Relaxed structures: AlAs0.1875P0.6875Sb0.125/In0.0625Al0.9375As on GaAs(110)

Each layer is strained to the substrate's lattice, and an alloy is one quasirandom cell.

Bulk AlAs0.1875P0.6875Sb0.125, strained in its (110) plane (16 Al, 3 As, 11 P and 2 Sb atoms), relaxed in r2SCAN+rVV10:
32
Lattice="7.9917 0 0 0 11.302 0 0 0 7.8487" pbc="T T T"
P 1.98 4.214 0.941
P 6.011 4.217 0.939
Al 4.015 5.503 0.85
Al 7.969 5.585 0.927
P 1.981 9.927 0.907
P 6.011 9.924 0.935
Al 4.004 11.278 0.928
Al 7.985 11.297 0.911
Al 1.887 8.506 2.782
As 4.018 1.457 2.917
As 7.972 1.456 2.917
Al 1.998 2.887 2.946
Al 5.996 2.915 2.925
Sb 4.017 7.041 2.932
As 7.951 7.025 2.924
Al 6.085 8.63 2.944
Sb 1.989 9.921 4.941
Al 4.137 0.091 4.956
Al 7.861 0.112 4.971
P 1.981 4.215 4.952
P 6.01 4.218 4.95
Al -0.001 5.613 4.964
P 6.015 9.923 4.96
Al 3.995 5.532 5.052
P 4.019 1.459 6.895
P 7.97 1.465 6.896
Al 1.984 2.783 6.871
Al 6.007 2.81 6.89
P 4.024 7.026 6.896
P 7.969 7.029 6.891
Al 6.001 8.447 6.881
Al 1.999 8.323 6.989

A superlattice of the two layers (62 Al, 38 As, 2 In, 22 P and 4 Sb atoms), relaxed in r2SCAN:
128
Lattice="7.9917 0 0 0 11.302 0 0 0 31.8642" pbc="T T T"
Al 4.005 5.494 0.821
P 6.011 4.213 0.908
Al 7.978 5.579 0.931
P 1.978 9.943 0.883
P 1.978 4.216 0.957
P 6.012 9.935 0.969
Al 4.001 11.261 0.97
Al 7.986 11.288 0.958
Al 1.887 8.485 2.736
As 4.02 1.466 2.929
As 7.969 1.47 2.931
Al 5.993 2.926 2.913
Sb 4.021 7.028 2.909
As 7.949 7.016 2.924
Al 6.084 8.618 2.949
Al 1.999 2.886 2.954
P 6.009 4.221 4.943
Sb 1.989 9.908 4.904
Al 4.136 0.087 4.957
Al 7.861 0.107 4.969
P 1.981 4.218 4.953
Al 3.994 5.534 5.045
Al 0 5.611 4.966
P 6.013 9.92 4.959
P 4.017 1.456 6.895
P 7.971 1.464 6.888
Al 1.985 2.783 6.866
Al 6.006 2.809 6.881
P 4.022 7.027 6.893
P 7.969 7.03 6.891
Al 6 8.445 6.878
Al 1.998 8.326 6.975
Al 4.013 5.511 8.705
Al 7.985 11.292 8.745
P 1.982 4.216 8.782
P 6.009 4.219 8.78
Al 7.97 5.586 8.777
P 1.981 9.923 8.753
P 6.01 9.923 8.775
Al 4.003 11.275 8.776
Al 1.885 8.516 10.643
As 7.973 1.451 10.742
As 4.017 1.447 10.77
Al 1.999 2.879 10.775
Al 5.994 2.906 10.759
Sb 4.015 7.048 10.796
As 7.953 7.028 10.776
Al 6.085 8.632 10.781
Al 4.137 0.084 12.816
Al 7.858 0.119 12.8
P 1.985 4.221 12.763
P 6.005 4.224 12.77
Al 7.991 5.602 12.811
Sb 1.984 9.919 12.823
P 6.018 9.923 12.794
Al 3.994 5.517 12.907
P 4.022 1.465 14.746
P 7.966 1.553 14.654
Al 2.005 2.801 14.67
Al 5.985 2.845 14.713
P 7.964 7.007 14.744
Al 5.986 8.396 14.668
P 4.029 6.979 14.77
Al 2.012 8.261 14.831
In 0.002 0.01 16.663
Al 4.001 0.022 16.662
As 2 4.233 16.687
As 5.994 4.232 16.737
Al 4.008 5.656 16.73
Al 7.981 5.657 16.702
As 2.102 9.787 16.739
As 5.896 9.789 16.678
As 3.993 1.397 18.713
Al 2.015 2.855 18.73
As 0.004 7.065 18.726
Al 5.982 8.467 18.741
As 0.005 1.478 18.81
Al 5.979 2.84 18.752
As 3.995 7.044 18.756
Al 2.013 8.473 18.785
Al 3.996 0.007 20.747
As 2.009 4.253 20.746
Al 0 5.658 20.745
Al 0.001 0.006 20.752
As 5.985 4.251 20.755
Al 3.998 5.655 20.756
As 1.998 9.891 20.781
As 5.994 9.887 20.751
As 0 1.496 22.678
As 3.997 1.41 22.769
Al 2.016 2.856 22.76
Al 5.977 2.855 22.764
As 3.997 7.036 22.764
As 0 7.056 22.769
Al 2.011 8.456 22.769
Al 5.982 8.46 22.759
In 0 0.019 24.808
Al 3.997 0.008 24.792
As 1.997 4.232 24.8
As 5.996 4.232 24.799
Al 3.997 5.647 24.787
Al -0.001 5.654 24.79
As 2.094 9.804 24.798
As 5.899 9.801 24.801
As 3.997 1.418 26.809
Al 2.015 2.865 26.848
Al 5.977 2.865 26.842
As 3.997 7.03 26.81
As 7.991 7.056 26.809
Al 2.012 8.453 26.823
Al 5.98 8.457 26.839
As -0.001 1.504 26.936
Al 3.995 0.011 28.822
Al 3.996 5.675 28.831
Al 7.991 5.668 28.835
As 1.999 9.888 28.811
As 5.991 9.884 28.85
Al 0 0.002 28.852
As 2.006 4.255 28.873
As 5.985 4.255 28.862
As 0.002 1.408 30.846
As 3.992 1.406 30.846
As 0.002 7.079 30.85
As 3.993 7.089 30.822
Al 1.994 8.517 30.846
Al 1.989 2.833 30.887
Al 6.001 2.819 30.861
Al 5.997 8.511 30.901
